Relaxed structures from a DFT study of SiMe3F adsorbed on bare cubic TaN(100), distorted

They can include metastable forms and reference structures, such as a clean host or a free molecule. Learned potentials proposed many of the starting structures, and made any amorphous part.

A slab (C3FH9N48SiTa48), relaxed in vdW-DF2 with the first 32 atoms held:
110
Lattice="12.7711 0 0 0 12.7711 0 0 0 26.7592" pbc="T T F"
N 0 0 5.146
N 3.193 0 5.146
N 6.385 0 5.146
N 9.578 0 5.146
Ta 1.596 1.596 5.146
Ta 4.789 1.596 5.146
Ta 7.981 1.596 5.146
Ta 11.175 1.596 5.146
N 0 3.193 5.146
N 3.193 3.193 5.146
N 6.385 3.193 5.146
N 9.578 3.193 5.146
Ta 1.596 4.789 5.146
Ta 4.789 4.789 5.146
Ta 7.981 4.789 5.146
Ta 11.175 4.789 5.146
N 0 6.385 5.146
N 3.193 6.385 5.146
N 6.385 6.385 5.146
N 9.578 6.385 5.146
Ta 1.596 7.981 5.146
Ta 4.789 7.981 5.146
Ta 7.981 7.981 5.146
Ta 11.175 7.981 5.146
N 0 9.578 5.146
N 3.193 9.578 5.146
N 6.385 9.578 5.146
N 9.578 9.578 5.146
Ta 1.596 11.175 5.146
Ta 4.789 11.175 5.146
Ta 7.981 11.175 5.146
Ta 11.175 11.175 5.146
Ta 9.51 0.132 7.331
N 4.742 1.421 7.34
N 1.641 1.755 7.328
Ta 9.655 3.055 7.332
N 1.665 4.578 7.324
N 4.73 4.987 7.326
Ta 9.516 6.519 7.337
N 1.648 8.149 7.331
Ta 9.632 9.419 7.329
N 1.653 10.969 7.315
N 8.031 11.079 7.337
N 4.737 11.383 7.321
N 11.272 1.436 7.379
N 7.9 1.76 7.41
Ta 3.428 3.18 7.354
Ta 6.206 3.217 7.417
N 8.017 4.714 7.358
N 11.131 4.884 7.357
Ta 0.19 6.348 7.404
Ta 2.954 6.371 7.383
N 4.728 7.827 7.369
N 11.28 7.825 7.373
N 7.879 8.103 7.377
Ta 3.43 9.603 7.368
Ta 6.194 9.597 7.397
N 11.119 11.261 7.357
Ta 0.181 12.734 7.415
Ta 2.958 12.751 7.379
Ta 6.438 0.024 7.514
Ta 12.723 3.183 7.512
Ta 6.441 6.431 7.549
Ta 12.728 9.571 7.511
Ta 1.45 1.692 9.547
Ta 11.312 4.64 9.541
Ta 1.439 4.663 9.549
Ta 4.896 4.872 9.505
Ta 7.833 4.951 9.539
Ta 1.467 8.085 9.547
Ta 11.314 11.021 9.542
Ta 1.445 11.062 9.542
Ta 4.933 11.305 9.539
Ta 7.834 11.332 9.529
N 3.175 0.006 9.601
Ta 4.933 1.49 9.556
Ta 7.829 1.457 9.591
Ta 11.317 1.736 9.567
N 3.202 3.198 9.58
N 9.605 3.202 9.596
N 3.182 6.386 9.608
N 9.583 6.37 9.574
Ta 4.981 7.831 9.572
Ta 11.337 8.116 9.561
N 3.206 9.565 9.566
N 9.602 9.563 9.562
N 9.547 12.768 9.6
N 6.4 9.594 9.737
N 6.428 3.19 9.808
N 12.742 6.371 9.793
Ta 7.907 7.871 9.787
N 12.725 12.753 9.801
N 0.017 3.182 10.292
N 0.03 9.578 10.286
N 6.362 12.769 10.3
N 6.259 6.235 10.682
F 8.181 8.069 11.723
H 3.746 5.034 12.448
H 4.975 3.751 12.455
Si 6.087 6.046 12.481
H 7.958 4.417 12.83
C 4.731 4.749 12.832
H 4.538 7.99 12.824
H 8.517 6.08 13.114
H 6.22 8.47 13.132
C 7.683 5.39 13.254
C 5.493 7.667 13.257
H 4.628 4.657 13.92
H 7.539 5.238 14.329
H 5.318 7.521 14.329
